Relaxed structures from a DFT study of a Si dangling bond (backed by three N) near the interface of Si3N4 on the polar faces of GaN

They can include metastable forms and reference structures, such as a clean host or a free molecule. Learned potentials proposed many of the starting structures, and made any amorphous part.

A reaction's end (Ga75H24N147Si50), relaxed in r2SCAN:
296
Lattice="11.4786 0 0 -0.4415 11.4701 0 -0.2932 -0.2245 23.9293" pbc="T T T"
H 7.27 10.289 0.017
N 10.168 1.22 0.449
N 0.054 6.617 0.557
N 9.199 4.394 0.702
N 1.696 0.422 0.84
N 7.004 1.958 0.801
N 3.855 2.703 0.836
N 0.776 3.555 0.838
N 6.134 4.97 0.777
N 2.18 8.847 0.828
N 10.549 9.623 0.783
N 4.317 11.079 0.768
N 3.069 5.766 0.867
N 8.313 7.342 0.93
N 5.276 8.068 0.892
N 7.428 10.395 1.008
Ga 8.75 2.488 1.252
Ga 10.147 7.827 1.345
Ga 9.242 10.959 1.314
Ga 6.539 0.262 1.438
Ga 3.386 0.887 1.444
Ga 0.413 1.668 1.357
Ga 5.702 3.158 1.414
Ga 10.967 4.866 1.424
Ga 4.761 6.255 1.418
Ga 1.798 7.021 1.369
Ga 0.85 10.171 1.376
Ga 2.596 4.074 1.461
Ga 7.855 5.548 1.462
Ga 3.929 9.331 1.484
Ga 7.01 8.607 1.554
N 0.363 1.732 3.335
N 8.804 2.496 3.272
N 10.977 4.823 3.344
N 10.113 7.837 3.31
N 9.228 10.929 3.297
N 6.54 0.188 3.395
N 3.482 0.938 3.397
N 5.661 3.251 3.372
N 2.578 3.993 3.405
N 7.881 5.54 3.382
N 4.822 6.309 3.387
N 1.702 7.081 3.354
N 3.917 9.356 3.405
N 0.822 10.113 3.355
N 7.009 8.604 3.459
Ga 1.689 0.44 3.977
Ga 10.099 1.228 3.987
Ga 7.02 1.986 3.955
Ga 3.907 2.724 4.023
Ga 0.811 3.499 3.994
Ga 9.218 4.259 3.979
Ga 6.109 5.021 4.018
Ga 3.031 5.797 3.979
Ga -0.044 6.594 4.013
Ga 8.358 7.327 4.012
Ga 2.129 8.855 4.015
Ga 10.538 9.638 3.969
Ga 7.463 10.419 4
Ga 4.352 11.149 4.048
Ga 5.236 8.077 4.052
N 7.011 1.98 5.928
N 9.218 4.268 5.932
N 3.025 5.798 5.945
N 10.533 9.641 5.931
N 1.691 0.449 5.953
N 10.096 1.216 5.953
N 3.905 2.735 5.974
N 0.812 3.503 5.951
N 6.118 5.026 5.96
N -0.063 6.576 5.961
N 8.347 7.338 5.954
N 5.23 8.089 5.987
N 2.134 8.87 5.964
N 7.457 10.407 5.954
N 4.346 11.152 5.993
Ga 6.563 0.202 6.591
Ga 3.448 0.958 6.611
Ga 0.383 1.723 6.615
Ga 8.767 2.486 6.579
Ga 5.676 3.237 6.585
Ga 2.58 4.017 6.592
Ga 10.983 4.782 6.584
Ga 7.888 5.547 6.558
Ga 4.787 6.294 6.593
Ga 1.716 7.08 6.586
Ga 10.106 7.872 6.594
Ga 7.007 8.618 6.569
Ga 3.897 9.364 6.604
Ga 0.812 10.144 6.613
Ga 9.219 10.904 6.602
N 8.759 2.493 8.534
N 5.667 3.233 8.538
N 10.991 4.786 8.538
N 7.88 5.561 8.497
N 4.788 6.285 8.541
N 1.718 7.086 8.528
N 10.108 7.9 8.545
N 6.996 8.622 8.514
N 3.891 9.351 8.545
N 6.547 0.189 8.554
N 3.444 0.961 8.568
N 0.388 1.72 8.59
N 2.577 4.015 8.552
N 0.818 10.143 8.587
N 9.214 10.904 8.565
Ga 9.204 4.296 9.122
Ga 6.128 5.014 9.148
Ga -0.053 6.598 9.127
Ga 8.334 7.35 9.114
Ga 5.233 8.079 9.132
Ga 10.085 1.222 9.187
Ga 6.992 1.974 9.178
Ga 3.896 2.745 9.203
Ga 0.831 3.507 9.226
Ga 3.012 5.797 9.189
Ga 2.134 8.854 9.218
Ga 7.443 10.391 9.178
Ga 4.316 11.136 9.163
Ga 1.707 0.437 9.276
Ga 10.546 9.675 9.275
N 9.195 4.338 11.049
N -0.059 6.635 11.046
N 8.342 7.374 11.03
N 10.057 1.239 11.129
N 6.988 1.959 11.147
N 6.137 4.984 11.102
N 3.001 5.799 11.135
N 5.242 8.045 11.07
N 7.425 10.389 11.148
N 4.271 11.09 11.1
N 3.89 2.752 11.159
N 0.82 3.519 11.222
N 2.144 8.829 11.177
N 1.716 0.424 11.263
N 10.552 9.74 11.31
Ga 10.964 4.867 11.632
Ga 6.471 0.152 11.697
Ga 8.767 2.56 11.688
Ga 7.866 5.622 11.708
Ga 4.792 6.252 11.695
Ga 10.091 7.894 11.722
Ga 6.994 8.583 11.696
Ga 3.931 9.281 11.745
Ga 3.489 0.961 11.849
Ga 0.345 1.706 11.842
Ga 5.661 3.216 11.759
Ga 1.672 7.047 11.813
Ga 2.591 4.046 11.896
Ga 9.122 10.994 11.854
Ga 0.925 10.099 12.006
H 3.792 1.129 13.439
H 0.195 1.508 13.378
N 6.078 -0.018 13.522
N 8.936 2.944 13.546
N 10.807 5.199 13.566
N 8.085 5.766 13.629
N 5 6.097 13.597
N 9.995 7.815 13.619
N 6.977 8.267 13.585
N 1.397 7.121 13.738
N 4.058 8.676 13.744
N 5.548 3.133 13.846
N 2.915 4.268 13.77
N 9.005 -0.018 13.923
H -0.009 4.527 13.988
Si 9.175 4.566 14.041
N 1.553 9.806 13.956
H 6.519 3.38 14.072
Si 8.401 7.416 14.141
H 4.262 9.614 14.124
Si 5.492 7.602 14.196
Si 4.514 4.639 14.32
Si -0.223 6.837 14.266
H 0.428 2.62 14.437
Si 5.551 1.311 14.542
Si 2.379 8.331 14.476
H 9.294 10.947 14.476
Si 6.93 11.173 14.596
Si 8.816 1.693 14.692
N 0.533 3.366 15.13
N 7.225 1.376 15.244
Si 2.143 3.891 15.239
Si 0.862 10.57 15.251
N 1.481 0.778 15.493
N 9.27 4.371 15.72
N 10.64 10.615 15.691
N 3.312 2.698 15.805
N 8.463 7.857 15.843
N 4.633 0.445 15.895
N 10.065 1.82 15.901
N 5.709 7.618 15.919
N 6.549 10.171 15.891
N -0.423 6.778 16.019
N 4.627 4.8 16.051
Si 10.622 3.425 16.172
H 9.366 5.251 16.215
N 2.797 8.027 16.157
Si -0.138 0.78 16.279
Si 2.982 1.137 16.263
N 1.906 5.237 16.37
Si 7.048 8.615 16.43
H 7.805 4.564 16.729
H 6.468 5.556 16.697
Si 4.453 3.294 16.939
Si 9.776 7.589 16.923
Si 4.365 7.906 16.894
N 1.278 10.01 16.892
Si 5.262 10.854 16.919
H 6.376 2.041 17.035
Si 3.387 5.372 17.19
Si 0.472 5.741 17.157
N 7.095 5.033 17.311
Si -0.37 10.188 17.316
N 4.243 9.556 17.518
N 11.06 4.186 17.616
Si 2.502 9.147 17.6
N 5.666 2.376 17.693
H 6.544 4.265 17.706
N 2.584 1.323 17.916
N -0.146 0.318 18.004
N 10.296 8.912 17.96
N 9.328 6.444 18.108
N 4.016 6.668 18.076
N 7.16 8.837 18.118
N 6.844 0.127 18.166
N 3.452 3.97 18.17
H 2.068 0.57 18.348
H 6.456 6.738 18.474
N 0.573 6.742 18.58
Si 7.827 5.957 18.803
Si 2.667 2.693 18.939
Si 7.376 10.372 18.898
Si 5.892 1.268 19.15
N 9.655 2.198 19.134
Si 10.063 3.876 19.075
H 8.645 2.161 19.2
N 2.104 8.827 19.328
Si 10.376 0.674 19.433
N 8.397 4.431 19.447
Si 10.527 6.502 19.375
N 8.989 10.679 19.53
Si 6.555 8.002 19.613
Si 10.114 9.293 19.67
Si 4.277 6.277 19.808
N 4.999 -0.094 19.948
Si 1.589 7.25 19.936
N 1.318 3.002 19.982
N 3.861 2.262 20.079
N 5.437 4.887 20.139
N 10.951 4.974 20.074
N 4.919 7.897 20.229
N 2.56 5.843 20.251
N 9.931 7.769 20.345
N 6.663 9.685 20.307
N 6.429 2.47 20.356
N 7.562 6.83 20.355
N 2.163 0.303 20.509
Si 7.147 4.034 20.503
Si 1.139 4.641 20.611
N -0.008 9.884 20.601
Si 1.738 10.042 20.586
Si 4.913 3.355 20.738
Si 3.8 0.707 20.794
Si 4.838 9.677 20.788
Si 1.146 1.572 21.071
H -0.362 10.693 21.128
N 11.01 0.912 21.159
Si 8.732 7.372 21.512
H 0.183 8.217 21.543
N 0.73 7.357 21.579
N 3.166 9.853 21.664
Si 7.291 10.064 21.899
N 8.374 0.278 22.135
N 7.369 4.28 22.226
N 0.798 4.811 22.325
N 4.527 3.618 22.398
N 9.582 6.011 22.393
N 8.277 8.768 22.36
N 5.559 10.116 22.4
H 7.57 0.808 22.492
N 4.102 0.92 22.468
Si 9.814 1.242 22.507
N 1.696 2.28 22.547
N 10.134 3.021 22.529
H 5.492 6.097 22.563
Si -0.135 6.22 22.66
Si 8.991 4.389 22.857
Si 4.078 10.8 22.942
Si 3.447 2.384 23.044
Si 0.397 3.337 23.044
Si 5.786 4.706 22.961
H 1.942 8.614 23.735
H 10.159 9.378 23.692
H 7.966 7.274 23.849
H 5.022 7.896 23.801

A reaction's end (Ga75H24N147Si50), relaxed in r2SCAN:
296
Lattice="11.4786 0 0 -0.4415 11.4701 0 -0.2932 -0.2245 23.9293" pbc="T T T"
H 7.255 10.3 0.019
N 10.168 1.225 0.453
N 0.043 6.623 0.547
N 9.198 4.396 0.696
N 1.694 0.425 0.841
N 7.004 1.959 0.798
N 3.854 2.706 0.842
N 0.773 3.557 0.848
N 6.136 4.972 0.773
N 2.176 8.849 0.827
N 10.546 9.628 0.78
N 4.313 11.082 0.778
N 3.067 5.769 0.866
N 8.311 7.347 0.924
N 5.272 8.07 0.891
N 7.426 10.397 1.009
Ga 8.748 2.492 1.256
Ga 10.143 7.833 1.344
Ga 9.24 10.965 1.317
Ga 6.537 0.266 1.445
Ga 0.412 1.67 1.364
Ga 5.703 3.162 1.415
Ga 10.963 4.869 1.424
Ga 4.76 6.256 1.417
Ga 1.793 7.022 1.364
Ga 0.849 10.175 1.381
Ga 3.382 0.892 1.452
Ga 2.595 4.077 1.466
Ga 7.854 5.553 1.46
Ga 3.925 9.331 1.488
Ga 7.006 8.608 1.553
N 0.362 1.735 3.339
N 8.803 2.499 3.271
N 10.975 4.827 3.343
N 1.699 7.084 3.349
N 10.112 7.841 3.307
N 9.226 10.932 3.296
N 6.539 0.191 3.398
N 3.48 0.942 3.402
N 5.661 3.254 3.371
N 2.578 3.996 3.407
N 7.881 5.544 3.379
N 4.821 6.312 3.385
N 3.915 9.358 3.407
N 0.821 10.117 3.356
N 7.008 8.607 3.457
Ga 1.688 0.443 3.983
Ga 10.098 1.231 3.99
Ga 7.019 1.99 3.959
Ga 3.907 2.728 4.026
Ga 0.81 3.503 3.996
Ga 9.217 4.263 3.981
Ga 6.108 5.025 4.018
Ga 3.03 5.802 3.98
Ga -0.046 6.598 4.013
Ga 8.357 7.33 4.012
Ga 2.127 8.857 4.016
Ga 10.537 9.641 3.971
Ga 7.462 10.422 4.002
Ga 5.235 8.079 4.053
Ga 4.35 11.152 4.051
N 7.011 1.983 5.928
N 9.218 4.271 5.931
N 3.025 5.802 5.944
N 10.532 9.644 5.93
N 1.691 0.453 5.955
N 10.096 1.22 5.953
N 3.906 2.739 5.975
N 0.813 3.506 5.951
N 6.118 5.029 5.959
N -0.063 6.58 5.959
N 8.347 7.341 5.952
N 5.23 8.092 5.986
N 2.133 8.872 5.964
N 7.458 10.41 5.953
N 4.347 11.156 5.994
Ga 6.564 0.205 6.593
Ga 3.449 0.961 6.615
Ga 0.383 1.727 6.618
Ga 8.767 2.489 6.582
Ga 5.677 3.24 6.587
Ga 2.58 4.02 6.594
Ga 10.983 4.785 6.585
Ga 7.888 5.55 6.559
Ga 4.787 6.296 6.594
Ga 1.715 7.083 6.587
Ga 10.106 7.875 6.595
Ga 7.007 8.621 6.571
Ga 3.897 9.367 6.606
Ga 0.812 10.148 6.615
Ga 9.22 10.907 6.604
N 8.76 2.495 8.534
N 5.669 3.235 8.538
N 10.993 4.789 8.536
N 7.881 5.564 8.495
N 4.789 6.287 8.54
N 1.718 7.088 8.528
N 10.109 7.904 8.543
N 6.998 8.625 8.513
N 3.893 9.354 8.544
N 6.549 0.193 8.554
N 3.446 0.965 8.569
N 0.391 1.724 8.591
N 2.578 4.017 8.552
N 0.817 10.148 8.586
N 9.216 10.907 8.563
Ga 9.206 4.3 9.121
Ga -0.053 6.601 9.129
Ga 8.336 7.353 9.114
Ga 5.235 8.081 9.133
Ga 10.087 1.225 9.188
Ga 6.994 1.977 9.183
Ga 3.899 2.749 9.207
Ga 0.833 3.511 9.231
Ga 6.129 5.016 9.15
Ga 3.013 5.8 9.19
Ga 2.134 8.858 9.216
Ga 7.446 10.395 9.178
Ga 4.319 11.14 9.164
Ga 1.709 0.441 9.278
Ga 10.547 9.678 9.278
N 9.197 4.341 11.044
N -0.061 6.638 11.047
N 8.344 7.376 11.029
N 10.062 1.241 11.127
N 6.139 4.986 11.101
N 3.002 5.802 11.134
N 5.245 8.047 11.069
N 7.43 10.392 11.145
N 4.275 11.094 11.099
N 6.992 1.96 11.151
N 3.895 2.757 11.162
N 0.824 3.523 11.226
N 2.143 8.833 11.171
N 1.721 0.428 11.264
N 10.553 9.742 11.311
Ga 10.962 4.87 11.637
Ga 6.476 0.151 11.7
Ga 8.774 2.565 11.688
Ga 7.868 5.623 11.707
Ga 4.793 6.251 11.696
Ga 10.09 7.897 11.727
Ga 6.998 8.586 11.694
Ga 3.929 9.284 11.739
Ga 3.495 0.965 11.847
Ga 0.348 1.71 11.845
Ga 5.667 3.219 11.769
Ga 1.673 7.051 11.808
Ga 2.596 4.05 11.904
Ga 9.126 10.999 11.859
Ga 0.926 10.103 12.005
H 3.813 1.131 13.438
H 0.203 1.506 13.379
N 6.088 -0.038 13.525
N 8.955 2.951 13.539
N 10.8 5.205 13.563
N 8.076 5.771 13.625
N 4.998 6.102 13.596
N 9.991 7.82 13.626
N 6.979 8.278 13.584
N 1.396 7.127 13.728
N 4.047 8.686 13.724
N 2.93 4.268 13.776
N 9.019 -0.013 13.918
N 5.559 3.133 13.851
H -0.019 4.533 13.989
N 1.551 9.813 13.952
H 6.528 3.375 14.089
Si 9.163 4.577 14.06
Si 8.396 7.414 14.143
H 4.255 9.622 14.107
Si 5.481 7.618 14.176
Si 4.53 4.643 14.336
Si -0.221 6.836 14.26
H 0.415 2.633 14.437
Si 5.555 1.301 14.534
Si 2.375 8.336 14.469
H 9.311 10.956 14.471
Si 6.947 11.167 14.598
Si 8.823 1.707 14.69
N 0.526 3.381 15.127
N 7.232 1.366 15.233
Si 2.144 3.889 15.236
Si 0.866 10.577 15.25
N 1.486 0.783 15.504
N 9.25 4.356 15.719
N 10.642 10.62 15.685
N 3.315 2.708 15.819
N 4.628 0.429 15.878
N 10.073 1.825 15.912
N 5.676 7.665 15.882
N 8.454 7.829 15.861
N 6.585 10.174 15.914
N -0.395 6.787 16.01
N 4.653 4.806 16.073
Si 10.612 3.448 16.175
N 2.794 8.035 16.151
Si -0.133 0.782 16.287
Si 2.988 1.147 16.271
H 9.036 5.104 16.362
N 1.918 5.242 16.357
Si 7.032 8.593 16.434
H 6.846 5.969 16.75
Si 9.799 7.567 16.906
Si 4.359 7.911 16.89
N 1.274 10.006 16.89
Si 5.26 10.852 16.907
Si 4.455 3.308 16.959
H 6.287 2.001 17.054
Si 0.486 5.742 17.146
H 8.063 2.629 17.16
Si 3.389 5.384 17.188
Si -0.375 10.175 17.302
N 4.242 9.562 17.521
H 7.814 3.199 17.558
N 11.084 4.18 17.625
Si 2.503 9.152 17.597
N 5.566 2.295 17.713
N 6.778 5.834 17.743
N 2.567 1.328 17.924
N 10.293 8.897 17.949
N -0.15 0.291 18.009
H 6.029 5.203 17.954
N 9.445 6.41 18.11
N 3.991 6.689 18.092
N 7.103 8.783 18.14
N 6.845 0.118 18.166
N 3.442 3.99 18.185
H 2.005 0.594 18.328
N 0.642 6.748 18.572
H 8.798 2.144 18.76
Si 2.661 2.701 18.943
Si 8.017 5.928 18.857
Si 7.374 10.362 18.882
Si 5.885 1.253 19.148
Si 10.147 3.854 19.115
N 9.714 2.186 19.197
N 2.122 8.841 19.338
Si 10.619 6.509 19.385
Si 10.392 0.651 19.453
N 8.473 4.414 19.496
N 8.985 10.657 19.524
Si 6.529 8.094 19.681
Si 10.116 9.279 19.655
Si 4.286 6.266 19.817
Si 1.633 7.254 19.939
N 4.982 -0.095 19.957
N 1.313 3.003 19.999
N 3.84 2.276 20.1
N 11.015 4.984 20.088
N 5.44 4.887 20.158
N 4.917 7.901 20.246
N 6.418 2.458 20.348
N 2.591 5.845 20.294
N 7.53 6.848 20.253
N 9.929 7.753 20.334
N 6.652 9.728 20.314
N 2.157 0.303 20.521
Si 7.166 3.994 20.488
Si 1.182 4.644 20.644
N -0.013 9.874 20.596
Si 1.733 10.046 20.589
Si 4.911 3.358 20.742
Si 3.79 0.723 20.799
Si 4.802 9.708 20.8
Si 1.147 1.572 21.086
H -0.372 10.674 21.134
N 11.016 0.894 21.178
Si 8.714 7.358 21.478
H 0.188 8.216 21.525
N 0.73 7.353 21.566
N 3.153 9.85 21.681
Si 7.277 10.074 21.912
N 8.377 0.268 22.156
N 7.37 4.269 22.214
N 0.808 4.816 22.349
N 8.229 8.735 22.327
N 4.53 3.617 22.406
N 9.566 6.006 22.367
N 5.546 10.123 22.405
H 7.578 0.801 22.521
N 4.097 0.923 22.474
Si 9.819 1.24 22.514
N 10.14 3.02 22.528
N 1.696 2.285 22.559
H 5.508 6.1 22.563
Si -0.142 6.222 22.652
Si 8.988 4.381 22.851
Si 5.791 4.704 22.956
Si 4.066 10.806 22.956
Si 3.447 2.389 23.052
Si 0.399 3.339 23.057
H 1.941 8.621 23.734
H 10.174 9.387 23.688
H 7.964 7.277 23.842
H 5.016 7.899 23.8

A reaction's end (Ga75H24N147Si50), relaxed in HSE06:
296
Lattice="11.4786 0 0 -0.4415 11.4701 0 -0.2932 -0.2245 23.9293" pbc="T T T"
H 7.271 10.295 0.023
N 10.168 1.23 0.455
N 0.049 6.627 0.555
N 9.198 4.404 0.704
N 7.004 1.967 0.825
N 3.853 2.712 0.838
N 0.774 3.565 0.839
N 6.132 4.98 0.78
N 2.176 8.857 0.84
N 10.546 9.633 0.797
N 4.317 11.085 0.767
N 1.694 0.431 0.865
N 3.066 5.776 0.893
N 8.313 7.354 0.937
N 5.274 8.077 0.904
N 7.427 10.402 1.013
Ga 8.75 2.499 1.259
Ga 9.239 10.968 1.323
Ga 6.538 0.267 1.445
Ga 3.388 0.896 1.447
Ga 0.412 1.681 1.363
Ga 5.699 3.17 1.419
Ga 10.967 4.876 1.423
Ga 4.76 6.264 1.427
Ga 1.792 7.031 1.376
Ga 10.145 7.837 1.354
Ga 0.847 10.18 1.391
Ga 2.593 4.08 1.467
Ga 7.853 5.559 1.464
Ga 3.926 9.34 1.491
Ga 7.008 8.616 1.564
N 0.359 1.743 3.342
N 8.803 2.506 3.279
N 10.975 4.833 3.345
N 10.111 7.845 3.319
N 9.225 10.938 3.305
N 6.538 0.195 3.403
N 3.482 0.947 3.403
N 5.659 3.261 3.378
N 2.575 3.999 3.412
N 7.88 5.55 3.385
N 4.821 6.318 3.396
N 1.697 7.091 3.361
N 3.915 9.365 3.413
N 0.819 10.122 3.367
N 7.008 8.613 3.469
Ga 1.688 0.451 3.98
Ga 10.096 1.237 3.994
Ga 7.018 1.995 3.957
Ga 3.905 2.732 4.029
Ga 0.808 3.509 4
Ga 9.217 4.269 3.984
Ga 6.107 5.03 4.025
Ga 3.029 5.806 3.982
Ga -0.047 6.602 4.02
Ga 8.356 7.335 4.019
Ga 2.127 8.863 4.022
Ga 10.534 9.646 3.978
Ga 7.46 10.428 4.008
Ga 5.234 8.086 4.06
Ga 4.35 11.158 4.055
N 7.008 1.988 5.932
N 9.216 4.277 5.937
N 3.023 5.806 5.949
N 10.529 9.648 5.939
N 1.689 0.458 5.958
N 10.093 1.224 5.959
N 3.903 2.743 5.98
N 0.809 3.512 5.957
N 6.116 5.034 5.967
N -0.066 6.584 5.967
N 8.344 7.345 5.962
N 5.228 8.098 5.995
N 2.132 8.877 5.972
N 7.455 10.415 5.962
N 4.344 11.16 6
Ga 6.56 0.21 6.597
Ga 3.446 0.965 6.617
Ga 0.381 1.731 6.619
Ga 8.763 2.494 6.583
Ga 5.674 3.244 6.589
Ga 2.578 4.025 6.596
Ga 10.979 4.79 6.59
Ga 7.885 5.554 6.565
Ga 4.784 6.301 6.598
Ga 1.714 7.087 6.591
Ga 10.103 7.88 6.601
Ga 7.004 8.626 6.577
Ga 3.895 9.373 6.611
Ga 0.81 10.153 6.617
Ga 9.216 10.912 6.609
N 8.756 2.501 8.539
N 5.664 3.24 8.543
N 10.988 4.794 8.544
N 7.877 5.568 8.504
N 4.785 6.292 8.547
N 1.715 7.092 8.534
N 6.993 8.629 8.522
N 6.545 0.197 8.561
N 3.442 0.968 8.573
N 0.385 1.728 8.593
N 2.574 4.023 8.556
N 10.105 7.907 8.552
N 3.889 9.359 8.552
N 0.814 10.15 8.59
N 9.21 10.911 8.572
Ga 9.201 4.304 9.127
Ga -0.056 6.606 9.133
Ga 8.331 7.357 9.12
Ga 5.23 8.085 9.139
Ga 10.082 1.231 9.189
Ga 6.989 1.983 9.182
Ga 3.893 2.752 9.206
Ga 0.829 3.515 9.229
Ga 6.124 5.021 9.154
Ga 3.01 5.804 9.195
Ga 2.131 8.862 9.221
Ga 7.439 10.399 9.185
Ga 4.315 11.143 9.17
Ga 1.703 0.444 9.277
Ga 10.543 9.682 9.28
N 8.338 7.381 11.036
N 10.053 1.247 11.132
N 9.194 4.344 11.056
N 6.134 4.989 11.108
N 2.998 5.808 11.142
N -0.063 6.641 11.053
N 5.239 8.05 11.077
N 4.271 11.094 11.107
N 6.985 1.968 11.152
N 3.887 2.759 11.163
N 0.819 3.529 11.224
N 2.14 8.836 11.181
N 7.42 10.397 11.157
N 1.711 0.429 11.259
N 10.547 9.745 11.315
Ga 10.962 4.874 11.636
Ga 6.467 0.163 11.705
Ga 8.764 2.568 11.693
Ga 7.864 5.628 11.712
Ga 4.791 6.256 11.703
Ga 10.086 7.899 11.728
Ga 6.99 8.588 11.703
Ga 3.926 9.284 11.747
Ga 0.345 1.714 11.838
Ga 5.656 3.221 11.763
Ga 1.667 7.056 11.818
Ga 3.484 0.965 11.851
Ga 2.591 4.054 11.901
Ga 9.12 11.002 11.853
Ga 0.921 10.108 12.007
H 3.75 1.125 13.441
H 0.198 1.517 13.38
N 6.081 0.016 13.535
N 8.934 2.953 13.552
N 10.808 5.204 13.572
N 8.086 5.77 13.631
N 5.002 6.096 13.604
N 9.987 7.816 13.624
N 6.971 8.268 13.592
N 1.387 7.135 13.743
N 4.051 8.678 13.747
N 2.912 4.281 13.779
N 9.004 -0.001 13.935
N 5.544 3.135 13.861
H -0.013 4.535 13.998
Si 9.178 4.574 14.043
N 1.548 9.815 13.961
H 6.513 3.388 14.079
Si 8.395 7.417 14.147
H 4.259 9.612 14.13
Si 5.486 7.604 14.2
Si 4.508 4.643 14.332
Si -0.23 6.843 14.27
H 0.437 2.629 14.456
Si 2.372 8.342 14.481
H 9.292 10.967 14.487
Si 5.569 1.336 14.566
Si 6.93 11.194 14.607
Si 8.824 1.705 14.701
N 0.538 3.378 15.142
N 7.235 1.39 15.263
Si 2.145 3.909 15.252
Si 0.867 10.583 15.259
N 1.488 0.79 15.504
N 9.272 4.382 15.722
N 10.646 10.635 15.695
N 3.314 2.717 15.812
N 8.457 7.865 15.848
N 4.64 0.472 15.904
N 10.075 1.835 15.905
N 5.704 7.63 15.921
N 6.547 10.184 15.896
N -0.432 6.782 16.022
N 4.621 4.813 16.064
Si 10.624 3.44 16.176
H 9.38 5.263 16.212
N 2.794 8.04 16.162
Si -0.128 0.795 16.285
Si 2.988 1.157 16.269
N 1.901 5.249 16.386
Si 7.041 8.626 16.429
H 7.818 4.585 16.729
H 6.455 5.539 16.719
Si 9.772 7.598 16.926
Si 4.364 7.922 16.897
N 1.276 10.021 16.896
Si 5.263 10.87 16.924
H 6.364 2.042 17.043
Si 4.449 3.309 16.952
Si 3.381 5.387 17.2
Si 0.46 5.752 17.164
N 7.101 5.026 17.321
Si -0.372 10.202 17.318
N 4.237 9.572 17.512
N 11.051 4.204 17.621
Si 2.501 9.156 17.599
N 5.66 2.386 17.701
H 6.574 4.242 17.714
N 2.583 1.343 17.919
N -0.146 0.329 18.007
N 10.292 8.923 17.957
N 9.326 6.454 18.113
N 4.012 6.686 18.081
N 7.149 8.851 18.12
N 6.831 0.141 18.173
N 3.455 3.987 18.184
H 2.068 0.59 18.349
H 6.454 6.745 18.466
N 0.566 6.756 18.581
Si 7.825 5.967 18.805
Si 2.674 2.705 18.949
Si 7.368 10.387 18.897
N 9.661 2.215 19.14
Si 10.064 3.894 19.081
Si 5.877 1.287 19.157
H 8.654 2.182 19.236
N 2.105 8.837 19.326
Si 10.378 0.688 19.437
Si 10.523 6.516 19.381
N 8.4 4.448 19.459
N 8.985 10.694 19.525
Si 6.553 8.019 19.614
Si 10.109 9.307 19.663
Si 4.278 6.294 19.809
Si 1.583 7.261 19.931
N 5.001 -0.084 19.954
N 1.328 3.02 19.992
N 3.875 2.262 20.078
N 10.956 4.989 20.077
N 5.436 4.902 20.155
N 4.919 7.915 20.228
N 2.558 5.859 20.251
N 9.924 7.786 20.346
N 6.663 9.697 20.308
N 6.429 2.491 20.356
N 7.558 6.841 20.351
N 2.16 0.317 20.506
Si 7.141 4.059 20.508
Si 1.142 4.66 20.614
N -0.007 9.899 20.587
Si 1.738 10.055 20.576
Si 4.916 3.363 20.744
Si 3.798 0.707 20.802
Si 4.839 9.696 20.785
Si 1.148 1.589 21.072
H -0.36 10.706 21.115
N 11.012 0.924 21.164
Si 8.725 7.383 21.509
H 0.164 8.217 21.519
N 0.718 7.363 21.567
N 3.169 9.878 21.654
Si 7.292 10.072 21.9
N 8.382 0.281 22.145
N 7.367 4.293 22.231
N 0.796 4.822 22.327
N 4.526 3.623 22.403
N 9.576 6.021 22.392
N 8.267 8.77 22.364
N 5.558 10.129 22.396
H 7.577 0.813 22.487
N 4.096 0.929 22.473
Si 9.819 1.25 22.517
N 10.133 3.029 22.537
N 1.695 2.292 22.551
H 5.483 6.103 22.567
Si -0.144 6.227 22.655
Si 8.99 4.399 22.861
Si 4.08 10.811 22.94
Si 3.444 2.393 23.047
Si 0.394 3.347 23.046
Si 5.784 4.713 22.963
H 1.936 8.628 23.749
H 10.159 9.388 23.708
H 5.022 7.904 23.816
H 7.97 7.292 23.857
